Relaxed structures from a DFT study of SiHCl3 adsorbed on bare anatase TiO2(101)

They can include metastable forms and reference structures, such as a clean host or a free molecule. Learned potentials proposed many of the starting structures, and made any amorphous part.

A slab (Cl3HO96SiTi48), relaxed in r2SCAN+rVV10 with the first 36 atoms held:
149
Lattice="11.3252 0 0 0 10.2475 0 0 0 34" pbc="T T F"
O 3.773 1.525 5
O 7.548 1.525 5
O 11.323 1.525 5
O 1.885 6.649 5
O 5.661 6.649 5
O 9.436 6.649 5
O 1.886 3.627 5.66
O 5.661 3.627 5.66
O 9.436 3.627 5.66
O 3.773 8.751 5.66
O 7.548 8.751 5.66
O 11.323 8.751 5.66
Ti 3.774 3.12 5.878
Ti 7.549 3.12 5.878
Ti 11.324 3.12 5.878
Ti 1.886 8.243 5.878
Ti 5.661 8.243 5.878
Ti 9.436 8.243 5.878
Ti 3.773 0.345 6.408
Ti 7.548 0.345 6.408
Ti 11.323 0.345 6.408
O 3.773 5.083 6.402
O 7.548 5.083 6.402
O 11.323 5.083 6.402
Ti 1.885 5.469 6.408
Ti 5.66 5.469 6.408
Ti 9.435 5.469 6.408
O 1.886 10.207 6.402
O 5.661 10.207 6.402
O 9.436 10.207 6.402
O 3.773 2.171 7.378
O 7.549 2.171 7.378
O 11.324 2.171 7.378
O 1.886 7.295 7.378
O 5.661 7.295 7.378
O 9.436 7.295 7.378
O 5.659 5.042 8.45
O 9.437 5.042 8.45
O 7.548 10.165 8.45
O 1.885 5.037 8.46
O 3.774 10.165 8.458
O 11.323 10.165 8.458
Ti 3.776 1.665 9.32
Ti 7.548 1.672 9.32
Ti 11.32 1.665 9.32
Ti 1.886 6.787 9.302
Ti 5.66 6.798 9.319
Ti 9.436 6.798 9.319
O 1.886 2.07 9.371
O 5.66 2.071 9.37
O 9.436 2.071 9.37
O 0.002 7.194 9.374
O 3.769 7.194 9.374
O 7.548 7.198 9.368
O -0.001 3.565 9.946
O 3.772 3.565 9.946
O 7.548 3.566 9.947
O 1.886 8.688 9.944
O 5.658 8.691 9.946
O 9.438 8.691 9.946
Ti 1.886 3.927 10.017
Ti 5.659 3.953 9.992
Ti 9.437 3.953 9.992
Ti 0.003 9.073 10.008
Ti 3.769 9.073 10.008
Ti 7.548 9.076 9.992
O 7.548 0.614 10.839
O 1.886 5.731 10.844
O 5.661 5.74 10.839
O 9.436 5.74 10.839
O 0.009 0.617 10.851
O 3.763 0.617 10.851
O 1.885 3.519 11.999
O 5.643 3.542 11.957
O 9.453 3.542 11.957
O 0.003 8.664 11.972
O 3.768 8.664 11.971
O 7.548 8.666 11.959
Ti 1.885 5.33 12.746
Ti 3.78 0.201 12.816
Ti 7.548 0.206 12.808
Ti 11.316 0.201 12.815
Ti 5.661 5.335 12.804
Ti 9.435 5.335 12.805
O 1.885 0.599 12.898
O 5.657 0.595 12.857
O 9.439 0.595 12.857
O 0.003 5.717 12.858
O 3.768 5.717 12.857
O 7.548 5.72 12.851
O 7.548 2.092 13.401
O 5.66 7.208 13.434
O 9.436 7.208 13.434
O 3.772 2.075 13.49
O 11.324 2.075 13.491
Ti 5.663 2.491 13.487
Ti 9.433 2.491 13.487
O 1.885 7.204 13.451
Ti 0.003 7.599 13.512
Ti 3.768 7.599 13.513
Ti 7.548 7.612 13.489
Ti 1.886 2.438 13.587
O 1.886 4.276 14.345
O 5.664 4.254 14.338
O 9.432 4.254 14.338
O 7.548 9.375 14.343
O 3.772 9.369 14.35
O 11.324 9.369 14.35
O 5.724 2.022 15.425
O 9.372 2.022 15.425
O 7.547 7.134 15.434
O 3.797 7.143 15.455
O 11.298 7.143 15.455
O 1.886 2.091 15.597
Ti 1.884 3.915 16.199
O 3.775 4.261 16.345
O 11.321 4.26 16.344
Ti 5.655 3.86 16.379
Ti 9.44 3.86 16.379
O 7.548 4.245 16.373
Ti 3.813 8.981 16.375
Ti 7.548 8.955 16.401
Ti 11.283 8.982 16.374
O 1.885 9.444 16.39
O 5.673 9.353 16.371
O 9.423 9.354 16.371
Ti 5.682 1.085 16.931
Ti 9.414 1.085 16.931
Ti 7.547 6.184 16.938
Ti 3.774 6.206 16.995
Ti 11.32 6.207 16.995
O 3.817 0.603 17.076
O 11.28 0.603 17.076
O 1.885 5.736 17.058
O 7.548 0.547 17.187
Ti 1.886 0.915 17.188
O 5.669 5.69 17.162
O 9.427 5.69 17.161
O 5.644 2.688 17.794
O 9.452 2.689 17.794
O 3.778 7.841 17.804
O 7.549 7.793 17.808
O 11.318 7.842 17.804
O 1.885 2.931 17.983
Cl 1.885 0.267 19.371
Si 1.883 3.68 19.41
Cl 0.219 4.911 19.573
Cl 3.548 4.91 19.575
H 1.882 2.826 20.592
